Relaxed point defects in GaN (P63mc)

Each is one defect in a periodic cell, named by the atoms that it adds and removes. Nearby atoms may have rearranged, and its site needn't be the most stable one. Unless it was free, the lattice is the bulk crystal's, which may come from another functional.

One N vacancy (Ga36N35, atomic moments summing to 0.7 μB), loosely relaxed in r2SCAN:
71
Lattice="9.5494 0 0 4.7747 8.27 0 0 0 10.3669" pbc="T T T"
Ga 7.967 4.579 0.01
Ga 11.143 4.577 0.018
Ga 9.56 7.349 -0.001
Ga 12.746 7.354 0.014
Ga 9.645 1.752 0.058
N 3.178 1.848 1.934
N 6.345 1.862 1.945
N 4.741 4.609 1.949
N 6.365 7.331 1.936
N 7.92 4.619 1.953
N 11.088 4.565 1.974
N 9.549 7.356 1.951
N 12.737 7.412 1.972
Ga 1.533 0.936 2.467
Ga 4.767 0.914 2.594
Ga 7.977 1.03 2.619
Ga 9.452 3.633 2.65
Ga 3.158 3.681 2.593
Ga 6.339 3.7 2.594
Ga 4.764 6.446 2.59
Ga 7.96 6.444 2.598
Ga 11.132 6.439 2.603
N 1.559 0.941 4.464
N 4.773 0.924 4.542
N 3.178 3.69 4.542
N 6.362 3.686 4.55
N 4.769 6.436 4.541
N 7.959 6.443 4.548
N 7.956 0.927 4.57
N 9.545 3.7 4.599
N 11.144 6.44 4.552
Ga 3.168 1.845 5.141
Ga 6.359 7.369 5.144
Ga 6.36 1.849 5.192
Ga 9.546 1.854 5.195
Ga 4.771 4.601 5.185
Ga 7.947 4.609 5.205
Ga 11.142 4.607 5.201
Ga 9.552 7.356 5.189
Ga 12.733 7.356 5.189
N 3.188 1.834 7.1
N 6.376 1.834 7.146
N 9.561 1.827 7.141
N 4.774 4.591 7.136
N 6.37 7.343 7.102
N 9.556 7.345 7.14
N 12.732 7.351 7.146
N 7.964 4.583 7.158
N 11.137 4.59 7.158
Ga 1.609 0.905 7.747
Ga 4.777 0.915 7.762
Ga 7.973 0.918 7.791
Ga 3.183 3.667 7.768
Ga 6.363 3.674 7.781
Ga 9.553 3.653 7.806
Ga 4.779 6.431 7.767
Ga 7.96 6.428 7.767
Ga 11.146 6.428 7.793
N 1.668 0.875 9.677
N 4.806 0.913 9.716
N 3.189 3.673 9.722
N 6.369 3.678 9.73
N 4.783 6.432 9.722
N 7.984 6.411 9.719
N 11.155 6.421 9.749
N 7.992 0.924 9.757
N 9.561 3.619 9.781
Ga 3.216 1.835 10.346
Ga 6.385 1.843 10.363
Ga 4.776 4.596 10.364
Ga 6.391 7.324 10.354

One N vacancy (Ga36N35, charge +3), relaxed in HSE06:
71
Lattice="9.5494 0 0 4.7747 8.27 0 0 0 10.3669" pbc="T T T"
N 3.171 1.849 1.939
N 6.375 1.851 1.94
N 7.949 4.574 1.939
N 11.147 4.574 1.939
N 6.346 7.349 1.938
N 12.751 7.348 1.939
N 4.772 4.59 1.954
N 9.548 7.347 1.955
Ga 4.774 0.917 2.591
Ga 3.198 3.682 2.616
Ga 6.347 3.684 2.616
Ga 4.774 6.408 2.616
Ga 7.957 6.43 2.591
Ga 11.141 6.43 2.59
Ga 1.903 0.735 2.728
Ga 7.644 0.735 2.73
Ga 9.548 4.034 2.728
N 4.778 0.921 4.532
N 3.187 3.676 4.549
N 6.368 3.678 4.549
N 4.779 6.431 4.549
N 7.961 6.434 4.531
N 11.146 6.433 4.532
N 1.595 0.918 4.561
N 7.96 0.919 4.562
N 9.552 3.678 4.562
Ga 9.553 1.839 5.195
Ga 3.214 1.862 5.215
Ga 6.341 1.863 5.215
Ga 4.777 4.594 5.201
Ga 7.925 4.609 5.215
Ga 11.179 4.608 5.215
Ga 6.363 7.315 5.215
Ga 12.743 7.315 5.214
Ga 9.554 7.353 5.195
N 3.192 1.839 7.144
N 6.354 1.84 7.144
N 4.772 4.59 7.142
N 7.945 4.599 7.144
N 11.149 4.598 7.144
N 6.366 7.334 7.144
N 9.548 7.348 7.137
N 12.731 7.335 7.144
N 9.548 1.835 7.156
Ga 1.625 0.894 7.718
Ga 7.922 0.895 7.72
Ga 9.547 3.714 7.719
Ga 4.774 0.907 7.781
Ga 3.19 3.678 7.782
Ga 6.356 3.678 7.783
Ga 4.773 6.418 7.783
Ga 7.965 6.434 7.781
Ga 11.132 6.434 7.781
N 1.608 0.91 9.723
N 4.778 0.918 9.736
N 7.948 0.911 9.724
N 3.185 3.675 9.735
N 6.369 3.677 9.736
N 9.551 3.694 9.723
N 4.778 6.431 9.735
N 7.963 6.434 9.735
N 11.143 6.434 9.735
Ga 9.552 1.839 9.898
Ga 3.197 1.848 10.337
Ga 6.357 1.849 10.338
Ga 7.945 4.601 10.337
Ga 11.158 4.601 10.337
Ga 6.366 7.335 10.337
Ga 12.739 7.336 10.337
Ga 4.776 4.594 10.363
Ga 9.553 7.352 10.354

One N vacancy (Ga36N35, charge +2, atomic moments summing to 0.5 μB), relaxed in HSE06:
71
Lattice="9.5494 0 0 4.7747 8.27 0 0 0 10.3669" pbc="T T T"
N 3.173 1.844 1.945
N 6.375 1.846 1.945
N 7.953 4.581 1.945
N 11.143 4.578 1.945
N 6.354 7.349 1.945
N 12.746 7.35 1.945
N 4.773 4.591 1.954
N 9.549 7.348 1.956
Ga 4.776 0.912 2.598
Ga 3.193 3.68 2.608
Ga 6.354 3.681 2.607
Ga 4.775 6.416 2.606
Ga 7.963 6.433 2.598
Ga 11.137 6.433 2.598
Ga 1.747 0.825 2.661
Ga 7.809 0.83 2.658
Ga 9.548 3.857 2.663
N 4.778 0.919 4.54
N 3.186 3.676 4.547
N 6.368 3.677 4.547
N 4.778 6.431 4.547
N 7.962 6.433 4.539
N 11.144 6.433 4.539
N 1.591 0.919 4.55
N 7.962 0.92 4.551
N 9.551 3.674 4.552
Ga 9.551 1.837 5.192
Ga 3.201 1.851 5.199
Ga 6.353 1.852 5.199
Ga 4.777 4.594 5.195
Ga 7.939 4.603 5.201
Ga 11.163 4.602 5.2
Ga 6.365 7.329 5.199
Ga 12.739 7.33 5.198
Ga 9.553 7.352 5.195
N 3.186 1.836 7.141
N 6.359 1.837 7.141
N 9.548 1.834 7.148
N 4.772 4.59 7.14
N 7.951 4.595 7.142
N 11.143 4.594 7.142
N 6.365 7.341 7.14
N 9.548 7.348 7.14
N 12.73 7.341 7.14
Ga 1.608 0.904 7.739
Ga 7.937 0.904 7.738
Ga 9.547 3.694 7.741
Ga 4.773 0.91 7.778
Ga 3.186 3.675 7.777
Ga 6.359 3.675 7.778
Ga 4.773 6.423 7.777
Ga 7.962 6.432 7.778
Ga 11.134 6.432 7.778
N 1.602 0.913 9.732
N 4.778 0.919 9.734
N 7.952 0.914 9.73
N 3.185 3.676 9.732
N 6.369 3.677 9.732
N 9.55 3.687 9.734
N 4.778 6.431 9.731
N 7.962 6.434 9.734
N 11.144 6.433 9.734
Ga 9.551 1.837 10.087
Ga 3.196 1.847 10.349
Ga 6.358 1.848 10.349
Ga 11.157 4.601 10.35
Ga 12.738 7.337 10.349
Ga 4.777 4.594 10.363
Ga 7.946 4.602 10.351
Ga 6.366 7.336 10.351
Ga 9.553 7.352 10.36

One N vacancy (Ga36N35, charge +1), loosely relaxed in HSE06:
71
Lattice="9.5494 0 0 4.7747 8.27 0 0 0 10.3669" pbc="T T T"
N 3.167 1.842 1.952
N 6.382 1.842 1.95
N 4.774 4.594 1.955
N 7.962 4.583 1.952
N 11.136 4.579 1.95
N 6.359 7.36 1.954
N 9.55 7.351 1.955
N 12.744 7.362 1.952
Ga 1.611 0.906 2.6
Ga 4.776 0.914 2.597
Ga 7.947 0.912 2.596
Ga 3.188 3.679 2.6
Ga 6.363 3.681 2.599
Ga 9.548 3.702 2.602
Ga 4.777 6.427 2.599
Ga 7.961 6.434 2.597
Ga 11.137 6.434 2.597
N 1.584 0.925 4.532
N 4.777 0.92 4.543
N 7.968 0.925 4.532
N 3.185 3.678 4.546
N 6.368 3.678 4.547
N 9.55 3.667 4.535
N 4.778 6.433 4.546
N 7.961 6.435 4.544
N 11.143 6.434 4.543
Ga 3.188 1.844 5.186
Ga 6.366 1.844 5.186
Ga 9.55 1.838 5.195
Ga 4.777 4.596 5.19
Ga 7.954 4.597 5.188
Ga 11.148 4.597 5.187
Ga 6.366 7.347 5.186
Ga 12.737 7.348 5.184
Ga 9.552 7.353 5.192
N 3.179 1.835 7.139
N 6.365 1.835 7.139
N 9.547 1.836 7.144
N 4.772 4.592 7.139
N 7.957 4.592 7.14
N 11.136 4.592 7.14
N 9.547 7.349 7.14
N 12.73 7.35 7.136
N 6.364 7.35 7.137
Ga 1.591 0.915 7.77
Ga 4.773 0.915 7.774
Ga 7.953 0.914 7.768
Ga 3.182 3.675 7.774
Ga 6.363 3.675 7.774
Ga 9.547 3.676 7.772
Ga 4.773 6.429 7.774
Ga 7.957 6.432 7.775
Ga 11.137 6.432 7.774
N 1.59 0.923 9.746
N 4.777 0.922 9.732
N 7.963 0.923 9.742
N 3.186 3.678 9.729
N 6.37 3.679 9.729
N 4.778 6.434 9.729
N 7.961 6.436 9.733
N 11.144 6.435 9.732
N 9.551 3.672 9.75
Ga 9.55 1.837 10.32
Ga 3.191 1.846 10.359
Ga 6.363 1.847 10.358
Ga 4.777 4.597 10.364
Ga 7.952 4.601 10.363
Ga 11.151 4.6 10.359
Ga 6.367 7.345 10.364
Ga 12.738 7.345 10.359
Ga 9.552 7.354 10.364

One N vacancy (Ga36N35, atomic moments summing to 0.6 μB), relaxed in HSE06:
71
Lattice="9.5494 0 0 4.7747 8.27 0 0 0 10.3669" pbc="T T T"
Ga 9.642 1.757 0.043
Ga 4.776 4.596 0.001
Ga 7.971 4.577 0.009
Ga 11.138 4.576 0.022
Ga 9.563 7.347 -0.001
Ga 12.748 7.358 0.016
N 3.175 1.844 1.94
N 6.352 1.859 1.946
N 6.367 7.335 1.938
N 4.742 4.606 1.957
N 7.927 4.614 1.956
N 11.085 4.561 1.979
N 9.549 7.354 1.955
N 12.738 7.413 1.975
Ga 1.528 0.937 2.463
Ga 4.769 0.917 2.591
Ga 7.981 1.029 2.617
Ga 9.453 3.618 2.643
Ga 3.156 3.678 2.595
Ga 6.344 3.696 2.594
Ga 4.766 6.446 2.588
Ga 7.957 6.439 2.594
Ga 11.137 6.436 2.599
N 1.562 0.94 4.461
N 4.772 0.926 4.54
N 3.175 3.687 4.546
N 4.768 6.439 4.541
N 7.959 6.443 4.546
N 7.953 0.929 4.567
N 6.362 3.688 4.551
N 9.545 3.703 4.592
N 11.142 6.441 4.551
Ga 3.167 1.843 5.148
Ga 6.359 7.37 5.148
Ga 6.36 1.851 5.193
Ga 9.546 1.854 5.183
Ga 4.769 4.603 5.185
Ga 7.948 4.609 5.207
Ga 11.14 4.608 5.202
Ga 9.551 7.358 5.19
Ga 12.731 7.36 5.187
N 3.191 1.838 7.106
N 6.372 1.838 7.147
N 9.561 1.827 7.134
N 4.773 4.592 7.138
N 6.369 7.339 7.105
N 9.556 7.346 7.141
N 12.732 7.349 7.145
N 7.96 4.586 7.16
N 11.139 4.591 7.16
Ga 1.611 0.904 7.738
Ga 4.778 0.916 7.767
Ga 7.97 0.918 7.781
Ga 3.183 3.671 7.775
Ga 6.363 3.676 7.785
Ga 9.552 3.654 7.795
Ga 4.777 6.432 7.77
Ga 7.961 6.43 7.772
Ga 11.146 6.429 7.794
N 1.665 0.878 9.669
N 4.805 0.914 9.722
N 7.994 0.923 9.746
N 3.188 3.672 9.731
N 6.371 3.678 9.735
N 4.784 6.432 9.726
N 7.982 6.412 9.725
N 9.562 3.621 9.77
N 11.159 6.42 9.751
Ga 3.212 1.832 10.349
Ga 6.389 1.841 10.361
Ga 6.389 7.329 10.354

One N vacancy (Ga36N35, charge -1), loosely relaxed in HSE06:
71
Lattice="9.5494 0 0 4.7747 8.27 0 0 0 10.3669" pbc="T T T"
Ga 6.412 1.834 0.004
Ga 4.776 4.596 0.006
Ga 7.987 4.557 0.019
Ga 11.13 4.555 0.042
Ga 9.574 7.338 0.002
Ga 12.76 7.377 0.04
Ga 9.734 1.699 0.113
N 3.196 1.843 1.931
N 6.311 1.87 1.943
N 6.38 7.312 1.927
N 11.042 4.537 1.996
N 4.712 4.623 1.958
N 7.898 4.63 1.957
N 9.552 7.35 1.955
N 12.735 7.467 1.996
Ga 1.478 0.961 2.322
Ga 4.765 0.915 2.586
Ga 3.128 3.672 2.585
Ga 6.318 3.706 2.584
Ga 7.959 6.436 2.591
Ga 11.142 6.433 2.598
Ga 4.755 6.473 2.578
Ga 8.009 1.18 2.655
Ga 9.35 3.514 2.674
N 1.542 0.947 4.405
N 4.767 0.923 4.541
N 3.169 3.691 4.541
N 4.759 6.44 4.537
N 7.957 6.444 4.547
N 7.928 0.923 4.611
N 6.353 3.689 4.552
N 9.538 3.72 4.63
N 11.14 6.44 4.554
Ga 3.148 1.838 5.112
Ga 6.352 7.384 5.113
Ga 6.349 1.852 5.206
Ga 9.535 1.856 5.17
Ga 4.762 4.605 5.18
Ga 7.942 4.612 5.216
Ga 11.13 4.609 5.203
Ga 9.55 7.356 5.187
Ga 12.723 7.363 5.191
N 3.202 1.838 7.075
N 9.574 1.818 7.126
N 4.773 4.591 7.137
N 6.373 7.327 7.075
N 9.563 7.34 7.142
N 6.375 1.838 7.159
N 7.96 4.579 7.17
N 11.142 4.589 7.166
N 12.734 7.345 7.155
Ga 1.629 0.892 7.709
Ga 4.78 0.913 7.764
Ga 7.985 0.92 7.793
Ga 9.558 3.638 7.807
Ga 3.184 3.664 7.772
Ga 6.362 3.674 7.793
Ga 4.781 6.432 7.769
Ga 7.963 6.425 7.769
Ga 11.154 6.422 7.81
N 1.734 0.838 9.604
N 4.831 0.904 9.715
N 3.193 3.666 9.727
N 6.371 3.676 9.739
N 4.789 6.432 9.724
N 8.002 6.392 9.719
N 8.026 0.931 9.753
N 9.572 3.589 9.774
N 11.175 6.411 9.767
Ga 3.233 1.82 10.341
Ga 6.409 7.317 10.346

One interstitial H atom (Ga16HN16, net moment 0.9 μB), relaxed in r2SCAN with the lattice free:
33
Lattice="0 5.5212 -5.3042 -6.3726 -0.0004 5.3039 -12.7452 11.0406 10.607" pbc="T T T"
N -4.726 6.434 -0.798
N -3.185 3.693 -0.676
Ga -4.755 4.654 -0.002
H -6.372 7.374 1.428
N -3.148 1.865 1.97
N -4.744 4.651 1.969
N -7.946 10.107 1.97
N -6.372 7.372 2.486
Ga -6.372 3.753 2.556
Ga -9.547 9.213 2.65
Ga -8.029 6.426 2.777
N -6.372 3.765 4.51
N -9.558 9.213 4.627
N -7.997 6.443 4.728
N -11.118 11.964 4.728
Ga -6.372 1.86 4.913
Ga -7.956 4.585 5.303
Ga -9.596 7.384 5.304
Ga -11.16 10.105 5.303
N -9.595 7.385 7.273
N -11.17 10.106 7.273
N -12.744 12.914 7.276
N -14.372 15.692 7.273
Ga -14.367 11.967 7.854
Ga -11.087 6.425 8.081
Ga -12.744 9.285 8.07
N -14.39 11.954 9.81
N -12.744 9.265 10.024
Ga -12.744 7.385 10.598
Ga -14.361 10.174 10.606
Ga -15.892 12.905 10.608
Ga -17.494 11.966 13.157
Ga -15.942 9.212 13.258

One interstitial Co atom (CoGa36N36, net moment 1.2 μB), relaxed in r2SCAN with the lattice free:
73
Lattice="4.7977 8.3099 0 4.7977 -8.3099 0 0 0 -10.4333" pbc="T T T"
Ga 1.605 -0.936 -10.43
Ga 4.807 -0.936 -10.43
Ga 3.206 1.837 -10.43
N 4.826 -6.487 -8.519
N 3.206 -3.68 -8.519
N 6.419 -3.697 -8.501
N 8.004 -0.951 -8.501
N 1.606 -0.935 -8.47
N 4.806 -0.935 -8.47
N 3.206 1.836 -8.47
N 6.383 1.823 -8.519
N 4.791 4.613 -8.501
Ga 4.823 -4.618 -7.894
Ga 8.004 0.891 -7.894
Ga 6.387 3.692 -7.894
Ga 3.206 -1.859 -7.842
Ga 6.407 -1.859 -7.837
Ga 1.606 0.912 -7.842
Ga 4.806 0.912 -7.842
Ga 3.206 3.684 -7.837
Ga 4.803 6.451 -7.837
Co 3.206 -5.551 -6.221
N 4.889 -4.58 -5.896
N 6.406 -1.859 -5.873
N 3.206 -1.828 -5.873
N 8.004 0.815 -5.896
N 1.632 0.897 -5.873
N 4.78 0.897 -5.873
N 3.206 3.683 -5.873
N 6.321 3.73 -5.896
N 4.804 6.451 -5.873
Ga 6.431 -3.689 -5.218
Ga 8.004 -0.966 -5.218
Ga 1.6 -0.939 -5.225
Ga 4.812 -0.939 -5.225
Ga 3.206 1.843 -5.225
Ga 4.778 4.621 -5.218
Ga 4.908 -6.534 -5.129
Ga 3.206 -3.587 -5.129
Ga 6.302 1.776 -5.129
N 6.409 -3.702 -3.258
N 1.607 -0.935 -3.263
N 4.805 -0.935 -3.263
N 8.004 -0.94 -3.258
N 3.206 1.835 -3.263
N 4.801 4.608 -3.258
N 4.824 -6.485 -3.212
N 3.206 -3.684 -3.212
N 6.386 1.825 -3.212
Ga 4.816 -4.622 -2.611
Ga 6.402 -1.857 -2.613
Ga 3.206 -1.833 -2.591
Ga 1.629 0.899 -2.591
Ga 4.783 0.899 -2.591
Ga 8.004 0.9 -2.611
Ga 3.206 3.679 -2.613
Ga 6.394 3.688 -2.611
Ga 4.807 6.453 -2.613
N 4.809 -4.626 -0.659
N 6.4 -1.856 -0.658
N 8.004 0.908 -0.659
N 3.206 3.677 -0.658
N 6.401 3.684 -0.659
N 4.81 6.454 -0.658
N 3.206 -1.844 -0.647
N 1.619 0.905 -0.647
N 4.793 0.905 -0.647
Ga 4.812 -6.479 -0.034
Ga 3.206 -3.697 -0.034
Ga 6.411 -3.701 -0.021
Ga 8.004 -0.942 -0.021
Ga 6.398 1.831 -0.034
Ga 4.799 4.609 -0.021
